Relaxed structures: Fd-3m MgAl2O4(111) on Pnma LaFeO3(110)

2 cells of MgAl2O4(111) on 1 of LaFeO3(110), with [1-10] along [001]; the film is strained by −2.9% and −2.9% in the plane and +1.4% along its normal. The learned potential PET-MAD placed the film on the substrate, for up to three pairs of terminations. DFT then relaxed up to 6 Å on each side of the interface, with the rest of the substrate held and the rest of the film rigid, and the same atoms of each slab alone.

The interface (32 Al, 16 Fe, 16 La, 16 Mg and 112 O atoms), relaxed in r2SCAN+rVV10:
192
Lattice="5.5332 0 0 0 9.5853 0 0 0 51.2" pbc="T T F"
O 5.285 5.746 6.748
La 3.23 5.103 7.021
O 3.803 2.833 7.382
O 2.238 7.223 7.414
Fe 0.538 6.742 8.022
Fe 2.805 1.77 8.45
O 1.461 0.587 8.832
O 4.012 5.287 9.202
O 5.323 7.962 9.244
La 5.392 3.29 9.434
O 1.213 5.622 9.395
La 2.942 8.13 9.382
O 4.103 0.93 9.546
O 2.202 3.078 9.626
Fe 0.156 0.099 10.253
Fe 2.648 4.796 10.412
O 1.522 8.723 11.248
O 0.378 1.684 11.435
La 0.009 6.507 11.395
O 4.024 3.74 11.515
O 3.087 6.439 11.505
La 2.825 1.569 11.695
O 1.229 4.407 11.714
O 4.292 8.917 11.764
Fe 0 3.223 12.651
Fe 2.767 8.016 12.651
O 1.206 7.066 13.453
La 2.731 4.914 13.646
O 2.353 0.07 13.718
O 4.328 2.062 13.75
O 1.561 2.781 13.812
O 5.12 4.773 13.845
La 5.498 9.514 13.916
O 3.972 7.362 14.11
Fe 2.767 1.62 14.912
Fe 0 6.412 14.912
O 1.561 5.463 15.714
La 0.035 3.31 15.907
O 3.972 0.459 16.011
O 0.413 8.052 15.979
O 1.206 1.177 16.074
O 3.18 3.17 16.106
La 2.802 7.911 16.178
O 4.328 5.759 16.371
Fe 0 0.017 17.173
Fe 2.767 4.809 17.173
O 1.206 3.86 17.975
La 2.731 1.707 18.169
O 2.353 6.449 18.24
O 4.328 8.441 18.273
O 1.561 9.16 18.335
O 5.12 1.567 18.367
La 5.498 6.308 18.439
O 3.972 4.156 18.632
Fe 5.509 3.17 19.413
Fe 2.793 8.036 19.457
O 1.578 2.289 20.235
O 4.128 6.925 20.36
O 0.37 4.775 20.513
La 0.006 0.004 20.564
La 2.756 4.86 20.576
O 1.371 7.39 20.656
O 3.133 9.552 20.791
O 4.388 2.359 20.91
Fe 2.693 1.69 21.659
Fe 5.531 6.5 21.755
O 4.109 5.429 22.432
O 1.131 0.874 22.594
La 0.141 3.335 22.696
O 2.556 3.295 22.716
O 5.133 8.134 22.679
La 2.752 8.004 22.846
O 1.316 5.654 23.035
Fe 3.053 4.839 23.868
Fe 0.359 0.325 24.307
O 4.026 0.718 24.381
O 4.647 4.012 24.602
O 3.256 6.548 24.7
O 1.468 8.514 24.744
La 0.057 6.327 25.241
O 1.302 1.85 25.322
Al 2.932 1.215 25.676
Mg 5.418 3.05 26.111
Mg 2.735 7.761 26.232
O 3.908 2.134 26.928
O 2.745 9.576 27.006
O 0.077 4.654 27.117
O 4.255 6.999 27.144
O 2.81 4.557 27.185
O 1.317 6.944 27.159
O 0.037 9.42 27.183
Al 4.194 0.585 28.11
Al 1.435 5.379 28.138
Al 4.199 5.42 28.114
Al 1.401 0.419 28.222
Al 2.962 3.109 28.234
Al 0.007 7.769 28.163
O 2.73 1.442 29.012
O 0.041 1.278 29.221
O 0.031 6.183 29.157
O 1.615 3.834 29.288
O 4.116 3.878 29.345
O 2.815 5.998 29.31
O 4.293 8.728 29.312
O 1.265 8.641 29.361
Mg 0.101 3.007 30.016
Mg 2.817 7.742 29.999
Al 2.818 4.615 30.549
Al 0.011 9.389 30.559
Mg 2.795 1.415 31.033
Mg 0.031 6.199 31.07
O 1.273 0.533 31.778
O 4.319 0.536 31.779
O 2.798 3.17 31.779
O 1.552 5.328 31.779
O 4.04 5.325 31.778
O 0.032 7.963 31.779
O 0.032 3.01 31.922
O 2.798 7.803 31.922
Al 0.03 1.413 32.901
Al 1.414 3.809 32.9
Al 4.181 3.809 32.9
Al 2.796 6.206 32.901
Al 1.414 8.601 32.9
Al 4.181 8.602 32.9
O 2.796 4.607 33.878
O 0.029 9.4 33.878
O 1.275 2.29 34.02
O 4.321 2.293 34.022
O 0.029 4.448 34.021
O 1.554 7.086 34.022
O 4.041 7.083 34.02
O 2.796 9.24 34.021
Mg 2.798 1.413 34.722
Mg 0.032 6.206 34.722
Al 0.031 3.01 35.26
Al 2.798 7.803 35.26
Mg 2.795 4.608 35.798
Mg 0.029 9.4 35.798
O 0.032 1.573 36.5
O 1.273 3.728 36.499
O 4.319 3.731 36.5
O 2.798 6.365 36.5
O 1.552 8.523 36.5
O 4.04 8.52 36.499
O 2.798 1.413 36.642
O 0.032 6.205 36.642
Al 1.414 2.211 37.621
Al 4.181 2.212 37.62
Al 0.03 4.608 37.621
Al 1.414 7.005 37.62
Al 4.181 7.004 37.621
Al 2.796 9.401 37.621
O 0.029 3.01 38.599
O 2.796 7.802 38.599
O 1.554 0.696 38.743
O 4.041 0.693 38.741
O 2.796 2.85 38.741
O 1.275 5.485 38.741
O 4.321 5.489 38.743
O 0.029 7.643 38.741
Mg 2.799 4.611 39.474
Mg 0.032 9.399 39.529
Al 2.798 1.427 39.983
Al 0.031 6.2 39.997
Mg 2.798 7.764 40.511
Mg 0.031 3.055 40.553
O 1.538 2.09 41.188
O 4.057 2.09 41.187
O 0.03 4.809 41.192
O 1.265 6.962 41.186
O 4.331 6.964 41.187
O 2.799 9.518 41.235
O 2.798 4.582 41.348
O 0.032 9.402 41.526
Al 1.476 0.671 42.341
Al 4.121 0.671 42.341
Al 0.032 7.696 42.318
Al 2.798 3.051 42.45
Al 1.419 5.367 42.419
Al 4.176 5.367 42.421
O 2.798 1.393 43.323
O 2.797 6.098 43.301
O 0.031 6.227 43.327
O 1.498 3.84 43.361
O 4.098 3.839 43.362
O 0.031 1.313 43.627
O 1.319 8.681 43.621
O 4.28 8.681 43.621
Mg 0.031 3.144 44.101
Mg 2.799 7.669 44.096
Al 0.033 9.415 44.477

The strained slab of Fd-3m MgAl2O4(111) alone (32 Al, 16 Mg and 64 O atoms), relaxed in r2SCAN+rVV10:
112
Lattice="5.5332 0 0 0 9.5853 0 0 0 33.6" pbc="T T F"
O 1.42 2.165 7.139
Al 2.722 1.489 7.883
Mg 0.067 3.124 8.043
Mg 2.787 7.72 8.332
O 2.727 0.016 8.806
O 4.042 2.15 8.786
O 4.267 6.95 9.023
O 2.827 4.502 9.121
O 1.349 6.934 9.069
O 0.08 9.431 9.103
O 0.068 4.55 9.164
Al 4.263 0.584 10.031
Al 1.432 5.38 10.008
Al 4.234 5.417 9.988
Al 0.027 7.718 9.973
Al 1.391 0.4 10.196
Al 2.986 3.153 10.24
O 2.764 1.433 10.848
O 0.04 6.204 11.069
O 0.063 1.282 11.161
O 2.831 5.98 11.218
O 4.291 8.741 11.205
O 1.646 3.821 11.264
O 4.131 3.866 11.34
O 1.289 8.637 11.303
Mg 2.84 7.714 11.923
Mg 0.125 3.017 11.958
Al 2.829 4.627 12.486
Al 0.017 9.363 12.491
Mg 2.806 1.416 12.961
Mg 0.042 6.191 12.977
O 1.282 0.529 13.711
O 4.328 0.532 13.711
O 2.807 3.167 13.712
O 1.562 5.325 13.711
O 4.049 5.322 13.711
O 0.041 7.96 13.712
O 0.041 3.007 13.854
O 2.807 7.8 13.854
Al 0.039 1.409 14.833
Al 1.423 3.806 14.832
Al 4.19 3.805 14.833
Al 2.806 6.202 14.833
Al 1.423 8.598 14.833
Al 4.19 8.599 14.832
O 2.805 4.604 15.811
O 0.039 9.396 15.811
O 1.284 2.287 15.953
O 4.33 2.29 15.955
O 0.038 4.444 15.953
O 1.564 7.083 15.955
O 4.051 7.079 15.953
O 2.805 9.237 15.953
Mg 2.807 1.409 16.654
Mg 0.041 6.202 16.654
Al 0.04 3.007 17.193
Al 2.807 7.8 17.193
Mg 2.805 4.604 17.731
Mg 0.038 9.397 17.731
O 0.041 1.569 18.432
O 1.282 3.724 18.431
O 4.328 3.727 18.432
O 2.807 6.362 18.432
O 1.562 8.52 18.432
O 4.049 8.517 18.431
O 2.807 1.409 18.575
O 0.041 6.202 18.575
Al 1.423 2.208 19.553
Al 4.19 2.208 19.553
Al 0.039 4.604 19.554
Al 1.423 7.001 19.553
Al 4.19 7 19.553
Al 2.806 9.397 19.554
O 0.039 3.006 20.532
O 2.805 7.799 20.532
O 1.564 0.693 20.675
O 4.051 0.689 20.673
O 2.805 2.847 20.674
O 1.284 5.482 20.673
O 4.33 5.485 20.675
O 0.038 7.639 20.674
Mg 2.808 4.607 21.407
Mg 0.041 9.396 21.461
Al 2.807 1.424 21.915
Al 0.041 6.196 21.93
Mg 2.807 7.761 22.443
Mg 0.041 3.052 22.485
O 1.547 2.086 23.12
O 4.066 2.086 23.119
O 0.039 4.806 23.124
O 1.274 6.959 23.118
O 4.34 6.96 23.119
O 2.808 9.515 23.168
O 2.807 4.579 23.281
O 0.041 9.399 23.459
Al 1.485 0.667 24.274
Al 4.13 0.667 24.274
Al 0.041 7.693 24.25
Al 2.807 3.047 24.382
Al 1.429 5.364 24.352
Al 4.185 5.364 24.353
O 2.806 6.095 25.234
O 2.807 1.39 25.256
O 1.507 3.837 25.294
O 4.107 3.836 25.294
O 0.04 6.223 25.259
O 0.041 1.31 25.559
O 1.328 8.678 25.554
O 4.289 8.677 25.554
Mg 0.04 3.141 26.034
Mg 2.808 7.666 26.028
Al 0.042 9.411 26.409

The interface (32 Al, 16 Fe, 16 La, 16 Mg and 112 O atoms), relaxed in r2SCAN+rVV10:
192
Lattice="5.5332 0 0 0 9.5853 0 0 0 51.2" pbc="T T F"
O 0.111 7.269 6.506
La 5.381 9.5 6.871
O 3.012 9.464 7.073
O 4.546 2.182 7.205
Fe 2.95 1.549 8.033
Fe 5.515 6.405 8.035
O 1.145 0.706 8.729
O 4.364 5.298 8.95
O 2.365 3.113 9.007
O 1.512 5.967 9.03
La 2.701 8.11 9.014
La 5.481 3.055 9.112
O 5.136 8.032 9.071
O 3.94 0.872 9.521
Fe 2.755 4.779 9.975
Fe 5.526 0.03 10.237
O 1.535 8.691 10.992
O 4.013 3.743 11.209
La 0 6.427 11.195
O 0.368 1.65 11.273
O 1.257 4.329 11.29
O 3.12 6.393 11.252
La 2.771 1.609 11.438
O 4.332 8.885 11.614
Fe 0 3.223 12.378
Fe 2.767 8.016 12.378
O 1.206 7.066 13.18
O 2.353 0.07 13.445
La 2.731 4.914 13.374
O 4.328 2.062 13.478
O 1.561 2.781 13.54
O 5.12 4.773 13.572
La 5.498 9.514 13.644
O 3.972 7.362 13.838
Fe 2.767 1.62 14.64
Fe 0 6.412 14.64
O 1.561 5.463 15.441
La 0.035 3.31 15.635
O 3.972 0.459 15.739
O 0.413 8.052 15.707
O 1.206 1.177 15.801
O 3.18 3.17 15.834
La 2.802 7.911 15.905
O 4.328 5.759 16.099
Fe 0 0.017 16.901
Fe 2.767 4.809 16.901
O 1.206 3.86 17.703
La 2.731 1.707 17.896
O 2.353 6.449 17.968
O 4.328 8.441 18
O 5.12 1.567 18.095
O 1.561 9.16 18.063
La 5.498 6.308 18.167
O 3.972 4.156 18.36
Fe 0.014 3.213 19.179
Fe 2.756 8.013 19.176
O 1.558 2.302 20.023
La 5.513 0.063 20.143
O 0.419 4.879 20.17
O 3.98 6.866 20.195
La 2.773 4.771 20.289
O 1.199 7.575 20.32
O 3.117 0.004 20.365
O 4.334 2.525 20.653
Fe 2.787 1.631 21.494
Fe 5.484 6.482 21.496
O 1.139 0.689 22.219
O 4.339 5.149 22.267
O 4.951 8.123 22.419
O 1.586 6.045 22.502
La 2.609 8.239 22.461
La 0.012 3.047 22.623
O 2.349 3.282 22.58
O 3.851 0.924 22.979
Fe 2.814 4.963 23.309
Fe 5.495 0.056 23.616
O 1.045 8.371 24.605
O 0.195 1.714 24.687
O 3.533 4.86 24.909
La 3.429 2.6 25.63
Al 0.791 7.681 26.194
Mg 0.629 1.154 26.558
Mg 3.509 5.823 26.589
O 5.019 6.845 27.083
O 1.99 6.813 27.159
O 0.705 9.024 27.328
O 2.136 1.937 27.354
O 4.713 1.956 27.398
O 3.436 4.157 27.42
O 0.674 4.289 27.412
O 3.463 9.132 27.426
Al 0.7 5.857 28.345
Al 2.039 3.507 28.424
Al 4.833 3.513 28.431
Al 2.121 8.335 28.415
Al 4.817 8.343 28.391
Al 3.443 1.1 28.45
O 0.693 7.477 29.29
O 3.425 2.689 29.419
O 1.92 5.048 29.532
O 4.977 5.058 29.523
O 3.468 7.635 29.504
O 2.204 0.207 29.577
O 4.703 0.211 29.573
O 0.671 2.886 29.571
Mg 0.686 1.126 30.25
Mg 3.448 5.889 30.25
Al 0.683 4.319 30.783
Al 3.458 9.096 30.799
Mg 3.449 2.707 31.331
Mg 0.683 7.499 31.266
O 3.453 0.95 32.024
O 1.928 3.588 32.024
O 4.974 3.585 32.024
O 0.686 5.743 32.024
O 2.207 8.377 32.024
O 4.694 8.381 32.024
O 0.686 1.11 32.167
O 3.453 5.903 32.167
Al 2.069 0.311 33.145
Al 4.836 0.312 33.145
Al 0.685 2.708 33.146
Al 2.069 5.104 33.145
Al 4.835 5.104 33.145
Al 3.451 7.5 33.146
O 0.684 4.306 34.123
O 3.451 9.099 34.123
O 1.929 1.831 34.265
O 4.976 1.827 34.267
O 3.451 4.465 34.266
O 2.209 6.62 34.267
O 4.696 6.623 34.265
O 0.684 9.258 34.266
Mg 3.453 2.708 34.967
Mg 0.686 7.5 34.967
Al 0.686 1.11 35.505
Al 3.453 5.903 35.505
Mg 0.684 4.306 36.044
Mg 3.45 9.098 36.044
O 1.928 0.393 36.744
O 4.974 0.39 36.745
O 0.686 2.548 36.745
O 2.207 5.182 36.745
O 4.694 5.186 36.744
O 3.453 7.34 36.745
O 3.453 2.708 36.887
O 0.686 7.501 36.887
Al 2.069 1.909 37.866
Al 4.835 1.909 37.865
Al 3.451 4.305 37.866
Al 2.069 6.701 37.865
Al 4.836 6.702 37.866
Al 0.685 9.098 37.866
O 0.684 1.111 38.844
O 3.451 5.904 38.844
O 3.451 1.27 38.987
O 2.209 3.425 38.988
O 4.696 3.428 38.986
O 0.684 6.063 38.987
O 1.929 8.221 38.986
O 4.976 8.217 38.988
Mg 0.687 4.303 39.719
Mg 3.453 9.099 39.774
Al 3.453 2.713 40.242
Al 0.686 7.486 40.228
Mg 0.686 1.149 40.756
Mg 3.453 5.858 40.798
O 2.22 1.95 41.432
O 4.686 1.951 41.431
O 3.452 4.104 41.437
O 1.946 6.824 41.432
O 4.959 6.823 41.433
O 0.687 8.98 41.48
O 0.686 4.331 41.593
O 3.453 9.097 41.771
Al 3.453 1.217 42.563
Al 2.009 8.242 42.586
Al 4.897 8.243 42.587
Al 2.064 3.546 42.666
Al 4.841 3.546 42.665
Al 0.686 5.863 42.695
O 0.685 2.815 43.547
O 3.452 2.687 43.572
O 1.986 5.074 43.607
O 4.92 5.073 43.606
O 0.686 7.52 43.569
O 2.168 0.232 43.867
O 4.74 0.232 43.867
O 3.453 7.6 43.872
Mg 0.687 1.244 44.341
Mg 3.453 5.769 44.346
Al 3.454 9.084 44.722

The interface (32 Al, 16 Fe, 16 La, 16 Mg and 112 O atoms), relaxed in r2SCAN+rVV10:
192
Lattice="5.5332 0 0 0 9.5853 0 0 0 50.4" pbc="T T F"
O 0.411 5.012 6.547
O 3.779 2.692 6.695
La 2.684 4.854 6.65
O 3.648 6.922 6.749
Fe 5.276 6.367 7.602
Fe 2.76 1.721 7.81
O 1.377 0.604 8.211
La 2.789 8.087 8.626
La 5.369 3.13 8.675
O 2.19 3.289 8.736
O 1.572 6.026 8.75
O 4.27 5.21 8.777
O 5.236 7.93 8.754
O 4.043 0.959 8.974
Fe 0.058 0.035 9.725
Fe 2.694 4.833 9.863
O 1.525 8.719 10.656
O 0.394 1.682 10.807
La 0.035 6.523 10.812
O 3.94 3.666 10.925
O 1.192 4.404 11.026
O 3.139 6.413 10.986
La 2.799 1.53 11.102
O 4.295 8.959 11.192
Fe 0 3.223 12.039
Fe 2.767 8.016 12.039
O 1.206 7.066 12.841
La 2.731 4.914 13.034
O 2.353 0.07 13.106
O 4.328 2.062 13.138
O 1.561 2.781 13.201
O 5.12 4.773 13.233
La 5.498 9.514 13.305
O 3.972 7.362 13.498
Fe 2.767 1.62 14.3
Fe 0 6.412 14.3
O 1.561 5.463 15.102
La 0.035 3.31 15.296
O 3.972 0.459 15.4
O 0.413 8.052 15.367
O 1.206 1.177 15.462
O 3.18 3.17 15.494
La 2.802 7.911 15.566
O 4.328 5.759 15.759
Fe 0 0.017 16.561
Fe 2.767 4.809 16.561
O 1.206 3.86 17.363
La 2.731 1.707 17.557
O 2.353 6.449 17.629
O 4.328 8.441 17.661
O 1.561 9.16 17.723
O 5.12 1.567 17.756
La 5.498 6.308 17.827
O 3.972 4.156 18.021
Fe 5.503 3.195 18.805
Fe 2.747 7.998 18.851
O 1.552 2.273 19.607
La 5.531 0.044 19.83
O 0.357 4.793 19.888
O 3.99 6.861 19.898
O 1.177 7.509 19.933
La 2.783 4.756 20.061
O 4.357 2.363 20.244
O 3.143 9.533 20.153
Fe 2.678 1.663 21.011
Fe 5.484 6.414 21.136
O 1.142 0.836 21.941
O 2.578 3.258 22.046
O 4.307 5.205 22.096
O 1.558 5.878 22.057
La 0.036 3.177 22.22
La 2.73 7.971 22.181
O 5.131 8.143 22.195
Fe 2.665 4.896 23.302
Fe 0.22 9.548 23.383
O 4.307 1.169 23.737
O 1.038 4.09 24.053
O 3.235 6.492 24.096
O 1.608 8.616 24.089
La 0.222 6.339 24.768
Al 3.5 1.372 25.333
Mg 2.998 7.813 25.655
Mg 0.628 3.173 25.776
O 2.107 2.11 26.181
O 4.605 2.234 26.397
O 3.312 9.557 26.377
O 1.608 6.99 26.539
O 4.557 7.079 26.549
O 3.149 4.67 26.56
O 0.336 4.822 26.556
O 0.456 9.454 26.576
Al 1.844 0.615 27.496
Al 3.249 3.119 27.513
Al 4.678 0.655 27.58
Al 1.764 5.461 27.569
Al 4.501 5.496 27.581
Al 0.391 7.873 27.583
O 3.227 1.481 28.425
O 0.366 6.28 28.573
O 0.495 1.339 28.659
O 1.943 3.901 28.654
O 4.422 3.941 28.701
O 3.135 6.083 28.724
O 1.7 8.754 28.69
O 4.726 8.781 28.732
Mg 0.42 3.084 29.399
Mg 3.208 7.846 29.39
Al 3.184 4.654 29.933
Al 0.457 9.463 29.939
Mg 3.197 1.469 30.409
Mg 0.431 6.263 30.479
O 1.676 0.59 31.17
O 4.722 0.593 31.17
O 3.202 3.227 31.171
O 1.956 5.386 31.17
O 4.443 5.382 31.17
O 0.435 8.02 31.171
O 0.435 3.067 31.313
O 3.202 7.86 31.313
Al 0.433 1.47 32.292
Al 1.817 3.866 32.291
Al 4.584 3.866 32.292
Al 3.2 6.263 32.292
Al 1.818 8.659 32.292
Al 4.584 8.659 32.291
O 3.199 4.664 33.27
O 0.433 9.457 33.27
O 1.678 2.347 33.412
O 4.724 2.351 33.414
O 0.432 4.505 33.412
O 1.958 7.143 33.414
O 4.445 7.14 33.412
O 3.199 9.297 33.412
Mg 3.202 1.47 34.113
Mg 0.435 6.263 34.113
Al 0.434 3.067 34.652
Al 3.201 7.86 34.652
Mg 3.199 4.665 35.19
Mg 0.432 9.457 35.19
O 0.435 1.63 35.891
O 1.676 3.785 35.891
O 4.722 3.788 35.891
O 3.202 6.423 35.891
O 1.956 8.581 35.891
O 4.443 8.578 35.891
O 3.202 1.47 36.034
O 0.435 6.262 36.034
Al 1.818 2.268 37.012
Al 4.584 2.269 37.012
Al 0.433 4.665 37.013
Al 1.817 7.062 37.012
Al 4.584 7.061 37.012
Al 3.2 9.458 37.013
O 0.433 3.067 37.991
O 3.199 7.859 37.991
O 4.445 0.75 38.132
O 1.958 0.753 38.134
O 3.199 2.907 38.133
O 1.678 5.542 38.132
O 4.724 5.546 38.134
O 0.432 7.7 38.133
Mg 3.202 4.668 38.866
Mg 0.435 9.457 38.92
Al 3.201 1.484 39.374
Al 0.435 6.257 39.389
Mg 0.435 3.112 39.944
Mg 3.202 7.822 39.902
O 1.941 2.147 40.579
O 4.461 2.147 40.578
O 0.434 4.866 40.583
O 1.668 7.019 40.577
O 4.735 7.021 40.578
O 3.202 9.575 40.627
O 3.202 4.639 40.74
O 0.435 9.459 40.918
Al 1.879 0.728 41.733
Al 4.524 0.728 41.733
Al 0.435 7.753 41.71
Al 3.201 3.108 41.841
Al 1.823 5.424 41.811
Al 4.579 5.425 41.812
O 3.201 1.45 42.715
O 3.2 6.156 42.693
O 0.434 6.284 42.718
O 1.901 3.897 42.753
O 4.501 3.896 42.753
O 0.435 1.371 43.018
O 1.722 8.738 43.013
O 4.683 8.738 43.013
Mg 0.434 3.201 43.493
Mg 3.202 7.726 43.487
Al 0.436 9.472 43.868
